Relaxed structures from a DFT study of a Si dangling bond (backed by three Si, a centre of the Pb family) near the interface of SiO2 on Si(111) (model 2)

They can include metastable forms and reference structures, such as a clean host or a free molecule. Learned potentials proposed many of the starting structures, and made any amorphous part.

A periodic cell (H3O84Si183, net moment 1 μB), relaxed in r2SCAN:
270
Lattice="11.5491 0 0 0 13.3358 0 0.6041 -0.0856 30.1759" pbc="T T T"
Si 4.113 -0.002 0.736
Si 2.163 3.241 0.791
Si 3.992 6.664 0.824
Si 5.965 9.884 0.836
Si 0.041 0.011 0.857
Si 9.828 3.314 0.91
Si 0.183 6.857 0.888
Si 5.993 3.311 1.043
Si 7.858 6.617 1.008
Si 1.996 9.968 0.961
Si 7.823 0.008 1.126
Si 9.933 9.933 1.054
Si 2.059 5.523 1.515
Si 2.084 12.264 1.465
Si 9.851 5.568 1.623
Si 3.989 8.874 1.623
Si 0.206 2.211 1.652
Si 4.06 2.174 1.669
Si 5.899 5.543 1.697
Si 7.91 8.858 1.696
Si 5.908 12.124 1.68
Si 7.914 2.245 1.814
Si 9.77 12.178 1.758
Si 0.212 8.887 2.058
Si 2.087 5.522 3.935
Si 2.096 12.228 3.905
Si 0.194 2.204 4.022
Si 4.03 2.179 4.033
Si 9.828 5.546 4.007
Si 4.018 8.876 4.004
Si 5.918 12.166 4.038
Si 7.886 2.222 4.14
Si 5.923 5.547 4.051
Si 7.889 8.878 4.056
Si 9.793 12.196 4.096
Si 0.192 8.868 4.323
Si 2.101 1.072 4.811
Si 5.946 1.066 4.827
Si 0.185 4.424 4.807
Si 3.999 4.416 4.796
Si 7.878 4.464 4.832
Si 5.941 7.775 4.821
Si 3.978 11.096 4.799
Si 7.856 11.09 4.847
Si 9.821 1.093 4.853
Si 2.145 7.712 4.853
Si 9.774 7.735 4.894
Si 0.202 11.144 4.863
Si 2.106 1.071 7.183
Si 5.947 1.073 7.185
Si 9.815 1.087 7.208
Si 0.19 4.418 7.173
Si 4.016 4.42 7.168
Si 7.879 4.446 7.191
Si 2.131 7.732 7.202
Si 9.784 7.742 7.237
Si 5.945 7.769 7.185
Si 0.195 11.124 7.209
Si 4.01 11.098 7.166
Si 7.871 11.091 7.194
Si 5.949 3.306 7.947
Si 0.183 -0.011 8.018
Si 2.104 3.294 7.967
Si 9.802 3.316 7.963
Si 0.186 6.637 7.97
Si 4.04 6.635 7.991
Si 7.85 6.653 8.01
Si 2.104 9.974 7.961
Si 5.937 9.993 7.966
Si 9.807 9.99 7.962
Si 4.026 13.306 7.996
Si 7.874 13.311 7.98
Si 2.114 3.285 10.331
Si 5.957 3.303 10.313
Si 9.806 3.306 10.321
Si 11.739 6.638 10.323
Si 4.029 6.651 10.343
Si 2.112 9.988 10.311
Si 5.957 9.994 10.324
Si 9.812 9.989 10.32
Si 7.872 13.305 10.341
Si 4.04 -0.03 10.367
Si 11.729 -0.025 10.368
Si 7.856 6.65 10.36
Si 4.047 2.197 11.146
Si 7.88 2.19 11.113
Si 11.724 2.195 11.13
Si 2.109 5.507 11.1
Si 5.927 5.517 11.12
Si 9.798 5.533 11.083
Si 4.032 8.895 11.106
Si 7.883 8.888 11.111
Si 11.74 8.872 11.086
Si 2.107 12.197 11.139
Si 9.79 12.203 11.142
Si 5.96 12.192 11.177
Si 2.109 5.492 13.45
Si 9.796 5.529 13.423
Si 11.76 8.875 13.432
Si 4.071 2.197 13.52
Si 7.891 2.186 13.475
Si 11.725 2.184 13.487
Si 5.904 5.519 13.466
Si 4.039 8.927 13.458
Si 7.902 8.883 13.467
Si 2.104 12.204 13.5
Si 9.782 12.203 13.506
Si 5.973 12.179 13.563
Si 7.853 4.429 14.178
Si 11.703 4.409 14.215
Si 2.145 7.73 14.152
Si 5.947 7.767 14.164
Si 9.839 7.753 14.183
Si 2.125 1.099 14.252
Si 5.996 1.068 14.333
Si 9.801 1.087 14.326
Si 11.71 11.093 14.254
Si 4.001 4.408 14.354
Si 4.007 11.135 14.374
Si 7.905 11.063 14.383
Si 7.812 4.46 16.5
Si 2.199 7.697 16.47
Si 9.912 7.724 16.514
Si 5.963 7.789 16.484
Si 2.141 1.111 16.602
Si 11.67 4.398 16.553
Si 11.699 11.087 16.606
Si 6.065 1.061 16.711
Si 9.795 1.088 16.717
Si 3.979 4.386 16.76
Si 7.947 10.997 16.786
Si 3.987 11.18 16.784
Si 7.912 6.703 17.185
Si 11.843 6.602 17.28
Si 2.034 9.884 17.276
Si 11.782 -0.005 17.379
Si 5.976 3.311 17.414
Si 9.68 3.383 17.366
Si 4.119 6.661 17.401
Si 5.91 9.966 17.374
Si 1.96 3.291 17.454
Si 9.907 9.836 17.529
Si 4.076 0.163 17.559
Si 7.947 13.207 17.605
O 7.89 6.796 18.819
H 6.099 3.363 18.901
O 1.686 9.522 18.861
O 11.884 0.076 19.026
O 9.426 3.631 18.986
O 4.27 6.846 19.043
O 4.167 0.668 19.147
O 1.643 3.217 19.079
Si 0.553 6.658 19.608
Si 5.569 9.774 19.664
Si 10.175 9.116 19.823
Si 8.246 -0.045 19.992
O 3.991 9.826 20.016
O 2.125 11.737 20.006
O 10.992 7.734 20.087
O 9.079 1.308 20.155
O 1.984 7.165 20.197
Si 7.603 7.613 20.162
O 6.188 8.382 20.213
Si 2.414 10.152 20.169
O 11.864 5.184 20.271
Si 1.17 12.993 20.34
Si 9.53 2.821 20.381
Si 0.836 3.644 20.421
O 8.688 8.792 20.391
Si 3.507 6.699 20.46
O 6.277 10.994 20.46
Si 3.806 0.706 20.736
O 9.115 12.119 20.725
O 11.094 2.748 20.77
O 10.872 10.24 20.765
O 6.88 0.106 20.876
O 2.193 0.785 20.874
O 3.558 5.137 20.869
O 7.592 6.457 21.272
H 1.925 9.639 21.442
Si 5.946 12.239 21.43
O 4.394 12.666 21.361
O 8.583 3.464 21.516
Si 10.424 11.598 21.523
O 11.639 12.661 21.481
O 4.462 1.894 21.623
O 1.817 3.418 21.687
O 4.094 7.473 21.753
Si 2.853 4.536 22.199
O 1.894 5.696 22.848
Si 7.596 6.471 22.875
Si 7.943 3.467 23.004
O 5.081 9.502 23.014
O 6.25 11.886 22.968
Si 4.89 2.55 23.054
O 6.506 2.717 23.054
O 4.022 3.941 23.149
Si 4.83 7.905 23.117
O 10.202 11.304 23.089
O 8.938 7.247 23.305
O 6.244 7.177 23.382
O 7.641 4.981 23.458
O 11.053 4.576 23.656
Si 0.695 5.657 23.934
Si 5.921 10.592 23.869
O 9.064 2.866 24.03
O 11.467 7.088 24.151
O 7.35 9.95 24.25
O 4.504 1.701 24.378
O 3.927 7.558 24.424
Si 10.479 3.399 24.639
Si 9.911 7.409 24.57
Si 10.679 11.586 24.61
O 11.614 2.261 24.69
O 11.339 13.049 24.773
O 11.805 10.531 25.126
O 5.022 11.029 25.134
O 9.614 8.874 25.163
O 2.249 0.781 25.268
O 1.474 5.132 25.255
Si 0.634 0.942 25.418
Si 8.457 9.977 25.415
O 9.299 11.371 25.469
Si 3.697 1.369 25.745
O 9.447 6.385 25.73
Si 3.923 7.526 26.044
O 10.261 3.973 26.159
O 2.602 10.742 26.22
Si 4.183 10.511 26.422
Si 1.035 10.543 26.548
O 4.615 0.366 26.634
O 2.422 7.198 26.553
O 4.428 8.934 26.639
O 3.438 2.664 26.687
Si 1.601 5.816 26.711
O 4.902 6.399 26.657
Si 10.186 5.455 26.815
O 7.575 9.731 26.754
O 11.887 1.031 27.007
O 11.634 6.059 27.188
O 0.733 9.196 27.41
O 12.053 11.784 27.427
O 6.972 12.767 27.564
O 2.364 4.835 27.719
O 4.738 11.33 27.695
O 9.745 13.077 27.655
Si 5.346 12.831 27.794
Si 11.345 13.15 27.92
Si 3.415 3.634 27.972
Si 5.318 5.861 28.125
O 4.894 4.29 28.195
O 9.356 5.511 28.201
O 6.897 6.09 28.287
Si 7.875 9.583 28.335
Si 8.39 12.545 28.35
O 8.651 8.15 28.457
O 8.646 10.968 28.72
Si 8.319 6.592 28.878
H 9.844 3.715 28.975
Si 0.782 8.952 29.01
O 4.969 0.049 29.273
O 2.926 2.902 29.33
O 4.578 6.648 29.337
O 11.801 0.043 29.44
O 10.423 3.098 29.44
O 6.601 9.556 29.351
O 0.781 7.383 29.496
O 2.166 9.648 29.543
O 11.019 9.691 29.645
O 8.268 0.094 29.681

A periodic cell (H3O84Si183, charge +1), relaxed in r2SCAN:
270
Lattice="11.5491 0 0 0 13.3358 0 0.6041 -0.0856 30.1759" pbc="T T T"
Si 4.115 13.305 0.718
Si 0.036 0.009 0.839
Si 2.134 3.258 0.778
Si 3.961 6.679 0.812
Si 5.962 9.874 0.82
Si 9.839 3.342 0.9
Si 0.182 6.87 0.879
Si 1.99 9.969 0.945
Si 7.881 6.625 0.997
Si 9.931 9.931 1.039
Si 7.814 13.317 1.113
Si 5.963 3.316 1.403
Si 2.047 5.527 1.518
Si 2.076 12.263 1.457
Si 0.195 2.205 1.647
Si 9.859 5.58 1.635
Si 3.983 8.883 1.619
Si 4 2.14 1.677
Si 5.896 5.601 1.693
Si 7.908 8.864 1.693
Si 5.903 12.11 1.679
Si 7.951 2.22 1.817
Si 9.771 12.174 1.751
Si 0.209 8.895 2.054
Si 2.081 5.526 3.936
Si 2.094 12.222 3.897
Si 0.19 2.208 4.017
Si 9.834 5.551 4.015
Si 4.012 8.876 3.998
Si 5.916 12.157 4.037
Si 4.034 2.183 4.067
Si 5.927 5.534 4.08
Si 7.892 8.879 4.052
Si 9.792 12.187 4.089
Si 7.876 2.222 4.17
Si 0.191 8.867 4.318
Si 2.089 1.064 4.808
Si 5.943 1.051 4.839
Si 9.826 1.082 4.848
Si 0.186 4.423 4.816
Si 3.988 4.422 4.809
Si 7.889 4.466 4.845
Si 5.941 7.784 4.814
Si 3.974 11.095 4.801
Si 2.143 7.714 4.857
Si 9.774 7.739 4.9
Si 0.201 11.142 4.863
Si 7.856 11.088 4.85
Si 2.11 1.073 7.184
Si 5.946 1.069 7.199
Si 9.808 1.088 7.208
Si 0.19 4.418 7.18
Si 4.014 4.421 7.182
Si 7.88 4.444 7.206
Si 2.13 7.732 7.205
Si 9.785 7.743 7.241
Si 5.945 7.761 7.185
Si 0.195 11.122 7.208
Si 4.007 11.095 7.167
Si 7.871 11.088 7.196
Si 0.181 -0.013 8.012
Si 2.103 3.292 7.973
Si 5.948 3.305 7.951
Si 9.805 3.314 7.969
Si 0.186 6.637 7.974
Si 4.037 6.637 7.996
Si 7.851 6.654 8.014
Si 2.103 9.973 7.964
Si 5.937 9.99 7.962
Si 9.807 9.989 7.966
Si 4.023 13.301 8
Si 7.874 13.306 7.985
Si 2.114 3.284 10.337
Si 5.956 3.303 10.319
Si 9.806 3.303 10.327
Si 11.739 6.637 10.327
Si 4.028 6.651 10.348
Si 2.111 9.986 10.314
Si 5.956 9.989 10.323
Si 9.813 9.989 10.323
Si 7.872 13.302 10.345
Si 11.728 -0.023 10.366
Si 7.855 6.649 10.364
Si 4.039 13.304 10.371
Si 4.047 2.196 11.148
Si 7.879 2.188 11.115
Si 11.724 2.193 11.133
Si 2.109 5.506 11.102
Si 5.927 5.517 11.122
Si 9.798 5.531 11.084
Si 4.031 8.895 11.109
Si 7.883 8.887 11.112
Si 11.74 8.871 11.088
Si 2.105 12.196 11.139
Si 9.791 12.202 11.142
Si 5.959 12.188 11.176
Si 9.796 5.528 13.424
Si 11.759 8.874 13.434
Si 4.071 2.196 13.522
Si 7.89 2.185 13.477
Si 11.724 2.183 13.489
Si 2.109 5.491 13.452
Si 5.904 5.519 13.469
Si 4.038 8.927 13.46
Si 7.902 8.882 13.468
Si 2.103 12.204 13.5
Si 9.783 12.203 13.507
Si 5.973 12.176 13.562
Si 7.853 4.428 14.178
Si 11.703 4.409 14.214
Si 2.145 7.729 14.152
Si 5.947 7.767 14.164
Si 9.839 7.752 14.183
Si 2.125 1.098 14.252
Si 5.995 1.067 14.331
Si 9.801 1.086 14.327
Si 11.709 11.092 14.254
Si 4.001 4.407 14.355
Si 4.006 11.135 14.374
Si 7.905 11.062 14.382
Si 7.811 4.46 16.5
Si 2.199 7.696 16.47
Si 9.913 7.723 16.515
Si 5.963 7.79 16.484
Si 2.141 1.11 16.602
Si 11.671 4.399 16.551
Si 11.698 11.086 16.606
Si 6.065 1.06 16.709
Si 9.794 1.088 16.717
Si 3.98 4.386 16.761
Si 7.946 10.996 16.785
Si 3.986 11.18 16.783
Si 7.912 6.702 17.184
Si 11.843 6.601 17.28
Si 2.033 9.884 17.275
Si 11.781 -0.005 17.377
Si 5.976 3.309 17.412
Si 9.681 3.383 17.363
Si 4.12 6.661 17.399
Si 5.91 9.966 17.373
Si 1.96 3.291 17.453
Si 9.906 9.835 17.527
Si 4.076 0.162 17.556
Si 7.946 13.207 17.602
O 7.889 6.795 18.816
H 6.1 3.36 18.899
O 1.686 9.522 18.859
O 11.882 0.078 19.023
O 9.43 3.635 18.982
O 4.271 6.846 19.04
O 4.168 0.669 19.142
O 1.643 3.217 19.076
Si 0.554 6.658 19.608
Si 5.568 9.774 19.664
Si 10.175 9.115 19.822
Si 8.245 -0.042 19.989
O 3.99 9.826 20.013
O 2.125 11.738 19.998
O 9.076 1.313 20.148
O 10.992 7.734 20.085
O 1.986 7.166 20.196
Si 7.602 7.613 20.16
O 6.187 8.381 20.211
Si 2.414 10.153 20.167
O 11.865 5.184 20.271
Si 1.171 12.995 20.335
Si 9.531 2.824 20.376
Si 0.836 3.644 20.419
O 8.688 8.792 20.389
Si 3.508 6.699 20.457
O 6.277 10.992 20.46
Si 3.806 0.707 20.732
O 9.116 12.122 20.716
O 11.095 2.747 20.768
O 10.872 10.241 20.761
O 6.88 0.107 20.873
O 2.193 0.787 20.868
O 3.559 5.136 20.864
O 7.593 6.457 21.27
H 1.924 9.644 21.441
Si 5.945 12.24 21.426
O 4.392 12.667 21.357
O 8.586 3.469 21.511
Si 10.424 11.601 21.514
O 11.641 12.662 21.478
O 4.463 1.895 21.618
O 1.817 3.418 21.686
O 4.097 7.469 21.752
Si 2.856 4.536 22.194
O 1.899 5.697 22.847
Si 7.599 6.471 22.872
Si 4.893 2.553 23.046
O 6.509 2.719 23.049
Si 7.945 3.47 22.998
O 5.078 9.501 23.017
O 6.246 11.889 22.966
O 4.024 3.942 23.147
Si 4.833 7.902 23.114
O 10.198 11.308 23.081
O 8.942 7.247 23.303
O 6.249 7.179 23.384
O 7.645 4.982 23.459
O 11.054 4.581 23.653
Si 0.7 5.659 23.928
Si 5.922 10.592 23.863
O 9.066 2.866 24.025
O 11.473 7.089 24.155
O 7.354 9.951 24.243
O 4.511 1.703 24.373
O 3.931 7.553 24.424
Si 10.479 3.402 24.63
Si 9.916 7.413 24.565
Si 10.68 11.591 24.598
O 11.619 2.267 24.686
O 11.341 13.053 24.768
O 11.81 10.537 25.114
O 5.032 11.026 25.138
O 9.62 8.879 25.159
O 2.252 0.787 25.266
O 1.477 5.131 25.253
Si 0.636 0.946 25.408
Si 8.464 9.982 25.402
O 9.305 11.376 25.466
Si 3.703 1.371 25.735
O 9.452 6.396 25.734
Si 3.928 7.522 26.04
O 10.26 3.974 26.154
O 2.607 10.732 26.218
Si 4.189 10.503 26.418
Si 1.038 10.542 26.533
O 4.615 0.364 26.629
O 2.43 7.194 26.56
O 4.437 8.927 26.643
O 3.454 2.663 26.689
Si 1.605 5.813 26.706
O 4.905 6.389 26.658
O 7.582 9.739 26.747
Si 10.193 5.456 26.805
O 11.888 1.031 26.999
O 11.64 6.051 27.195
O 0.728 9.193 27.396
O 12.059 11.779 27.425
O 6.972 12.768 27.561
O 2.371 4.833 27.72
O 4.738 11.326 27.697
O 9.747 13.074 27.653
Si 5.345 12.826 27.78
Si 11.348 13.146 27.904
Si 3.417 3.631 27.969
Si 5.315 5.857 28.125
O 4.897 4.285 28.227
O 9.361 5.509 28.197
O 6.894 6.074 28.311
Si 7.874 9.586 28.325
Si 8.39 12.545 28.342
O 8.648 8.15 28.453
O 8.637 10.97 28.731
Si 8.323 6.592 28.864
H 9.877 3.772 28.963
Si 0.778 8.952 28.991
O 4.975 0.051 29.266
O 2.923 2.898 29.331
O 4.574 6.656 29.334
O 6.597 9.549 29.341
O 11.797 0.047 29.429
O 10.403 3.113 29.436
O 0.778 7.384 29.49
O 2.162 9.646 29.533
O 11.016 9.689 29.633
O 8.267 0.102 29.675

A periodic cell (H3O84Si183, charge -1), relaxed in r2SCAN:
270
Lattice="11.5491 0 0 0 13.3358 0 0.6041 -0.0856 30.1759" pbc="T T T"
Si 6.051 3.308 0.611
Si 4.123 0.044 0.761
Si 2.212 3.23 0.806
Si 4.034 6.629 0.841
Si 0.048 0.013 0.874
Si 9.804 3.281 0.925
Si 0.186 6.851 0.893
Si 5.969 9.893 0.855
Si 7.823 6.596 1.023
Si 2.012 9.97 0.972
Si 9.934 9.938 1.065
Si 7.822 0.05 1.151
Si 2.071 5.521 1.513
Si 2.101 12.272 1.472
Si 0.223 2.222 1.646
Si 4.189 2.25 1.627
Si 9.842 5.559 1.598
Si 4.001 8.854 1.623
Si 5.907 5.411 1.673
Si 7.912 8.845 1.696
Si 5.913 12.138 1.683
Si 7.824 2.304 1.801
Si 9.764 12.189 1.761
Si 0.218 8.889 2.059
Si 2.097 5.518 3.933
Si 2.103 12.233 3.908
Si 0.203 2.202 4.015
Si 4.047 2.188 3.988
Si 5.927 5.542 4.02
Si 9.826 5.541 3.989
Si 4.027 8.874 4.003
Si 5.924 12.176 4.04
Si 7.891 2.225 4.118
Si 7.891 8.878 4.055
Si 9.799 12.201 4.099
Si 0.197 8.868 4.324
Si 2.123 1.085 4.796
Si 5.951 1.079 4.823
Si 9.822 1.103 4.845
Si 0.188 4.425 4.795
Si 4.013 4.412 4.791
Si 7.875 4.463 4.826
Si 2.151 7.709 4.849
Si 5.947 7.762 4.812
Si 3.986 11.096 4.795
Si 7.861 11.092 4.844
Si 9.778 7.73 4.884
Si 0.208 11.146 4.861
Si 2.114 1.073 7.17
Si 5.952 1.075 7.178
Si 9.822 1.088 7.199
Si 0.193 4.418 7.163
Si 4.02 4.42 7.161
Si 7.884 4.448 7.182
Si 2.137 7.733 7.198
Si 9.788 7.741 7.229
Si 5.95 7.77 7.177
Si 0.2 11.127 7.207
Si 4.015 11.099 7.163
Si 7.875 11.093 7.191
Si 5.954 3.308 7.943
Si 0.191 -0.007 8.013
Si 7.88 -0.022 7.974
Si 2.109 3.294 7.961
Si 9.806 3.317 7.958
Si 0.19 6.636 7.964
Si 4.045 6.635 7.986
Si 7.854 6.653 8.006
Si 2.109 9.975 7.958
Si 5.942 9.992 7.963
Si 9.811 9.99 7.957
Si 4.032 13.309 7.991
Si 7.876 -0.03 10.335
Si 2.116 3.285 10.325
Si 5.961 3.305 10.308
Si 9.81 3.306 10.316
Si 11.742 6.638 10.318
Si 4.032 6.652 10.338
Si 2.115 9.989 10.308
Si 5.961 9.996 10.32
Si 9.816 9.99 10.316
Si 4.043 -0.029 10.362
Si 11.733 -0.024 10.363
Si 7.859 6.652 10.356
Si 4.051 2.198 11.142
Si 7.883 2.191 11.111
Si 11.727 2.195 11.128
Si 2.112 5.507 11.097
Si 5.93 5.518 11.117
Si 9.801 5.533 11.08
Si 4.036 8.896 11.104
Si 7.886 8.888 11.109
Si 11.743 8.872 11.083
Si 2.11 12.198 11.138
Si 9.794 12.204 11.138
Si 5.964 12.194 11.174
Si 2.111 5.492 13.447
Si 9.799 5.53 13.42
Si 11.762 8.876 13.43
Si 4.073 2.198 13.517
Si 7.893 2.186 13.473
Si 11.727 2.184 13.485
Si 5.907 5.52 13.464
Si 4.041 8.928 13.456
Si 7.904 8.884 13.465
Si 2.107 12.205 13.498
Si 9.784 12.204 13.503
Si 5.975 12.18 13.56
Si 7.855 4.43 14.178
Si 11.704 4.409 14.215
Si 2.147 7.731 14.151
Si 5.949 7.767 14.165
Si 9.841 7.754 14.183
Si 2.127 1.1 14.252
Si 5.997 1.069 14.333
Si 9.803 1.087 14.326
Si 11.711 11.094 14.253
Si 4.003 4.409 14.353
Si 4.009 11.136 14.374
Si 7.907 11.064 14.381
Si 7.813 4.461 16.5
Si 2.2 7.698 16.469
Si 9.912 7.725 16.514
Si 5.963 7.789 16.486
Si 2.143 1.111 16.603
Si 11.67 4.398 16.554
Si 11.7 11.088 16.605
Si 6.065 1.062 16.713
Si 9.797 1.088 16.718
Si 3.979 4.387 16.759
Si 7.948 10.998 16.784
Si 3.987 11.182 16.783
Si 7.913 6.703 17.188
Si 11.843 6.603 17.28
Si 2.034 9.885 17.277
Si 11.784 -0.004 17.381
Si 5.977 3.313 17.415
Si 9.679 3.383 17.371
Si 4.119 6.661 17.403
Si 5.911 9.967 17.374
Si 1.96 3.292 17.455
Si 9.908 9.837 17.53
Si 4.077 0.164 17.563
Si 7.949 13.208 17.607
O 7.892 6.795 18.823
H 6.099 3.365 18.903
O 1.686 9.523 18.863
O 11.885 0.076 19.029
O 9.42 3.63 18.992
O 4.267 6.844 19.047
O 1.643 3.217 19.081
O 4.167 0.669 19.153
Si 0.55 6.659 19.607
Si 5.57 9.776 19.663
Si 10.174 9.118 19.824
Si 8.248 -0.046 19.994
O 3.992 9.829 20.014
O 2.124 11.736 20.011
O 10.989 7.734 20.087
O 9.082 1.306 20.16
O 1.981 7.166 20.198
Si 7.602 7.613 20.165
O 6.187 8.383 20.211
Si 2.415 10.151 20.17
O 11.861 5.184 20.27
Si 1.169 12.992 20.344
Si 9.527 2.82 20.387
Si 0.835 3.645 20.422
O 8.687 8.794 20.393
Si 3.503 6.701 20.464
O 6.277 10.995 20.459
Si 3.806 0.705 20.743
O 9.115 12.117 20.73
O 11.093 2.749 20.772
O 10.871 10.24 20.769
O 6.881 0.106 20.877
O 2.193 0.783 20.879
O 3.553 5.14 20.877
O 7.589 6.46 21.276
H 1.927 9.637 21.443
Si 5.949 12.238 21.433
O 4.396 12.665 21.366
O 8.58 3.457 21.523
Si 10.423 11.596 21.531
O 11.638 12.66 21.484
O 4.46 1.893 21.63
O 1.816 3.418 21.688
O 4.088 7.481 21.752
Si 2.846 4.538 22.206
O 1.883 5.694 22.852
Si 7.588 6.473 22.881
Si 7.938 3.466 23.014
O 5.085 9.506 23.01
O 6.259 11.884 22.968
Si 4.883 2.549 23.065
O 6.5 2.715 23.06
Si 4.821 7.912 23.121
O 10.201 11.302 23.095
O 4.017 3.942 23.153
O 8.927 7.249 23.312
O 6.231 7.174 23.381
O 7.631 4.981 23.456
O 11.047 4.57 23.665
Si 0.686 5.656 23.943
Si 5.92 10.594 23.876
O 9.057 2.868 24.04
O 11.456 7.086 24.149
O 7.344 9.947 24.265
O 4.493 1.7 24.383
O 3.911 7.574 24.421
Si 9.9 7.401 24.582
Si 10.674 11.581 24.621
O 11.606 2.255 24.696
Si 10.474 3.398 24.656
O 11.332 13.046 24.776
O 11.799 10.524 25.132
O 5.009 11.04 25.126
O 9.604 8.865 25.177
O 2.242 0.771 25.267
O 1.469 5.133 25.26
Si 0.628 0.936 25.428
Si 8.45 9.971 25.434
O 9.293 11.365 25.474
O 9.44 6.363 25.725
Si 3.686 1.369 25.757
Si 3.907 7.54 26.045
O 10.256 3.966 26.174
O 2.592 10.77 26.217
Si 4.172 10.53 26.422
O 2.406 7.203 26.546
O 4.614 0.375 26.643
O 4.405 8.953 26.632
Si 1.029 10.548 26.557
O 3.403 2.665 26.683
Si 1.589 5.82 26.719
O 4.893 6.425 26.651
Si 10.173 5.449 26.837
O 7.568 9.727 26.769
O 11.884 1.031 27.014
O 11.622 6.069 27.182
O 0.742 9.203 27.422
O 12.034 11.789 27.423
O 6.97 12.775 27.577
O 2.345 4.836 27.724
O 4.737 11.341 27.691
O 9.739 13.091 27.663
Si 5.344 12.843 27.812
Si 11.338 13.155 27.936
Si 3.409 3.641 27.969
O 4.887 4.303 28.124
Si 5.321 5.869 28.115
O 9.346 5.524 28.211
O 6.896 6.132 28.243
Si 7.876 9.587 28.355
Si 8.388 12.554 28.368
O 8.657 8.159 28.48
O 8.653 10.974 28.717
Si 8.307 6.595 28.893
H 9.665 3.403 28.99
Si 0.79 8.958 29.025
O 4.958 0.047 29.285
O 2.944 2.915 29.332
O 4.587 6.624 29.348
O 11.811 0.032 29.449
O 10.426 3.032 29.45
O 6.601 9.574 29.364
O 0.792 7.387 29.5
O 2.175 9.657 29.552
O 8.276 0.095 29.698
O 11.027 9.698 29.654
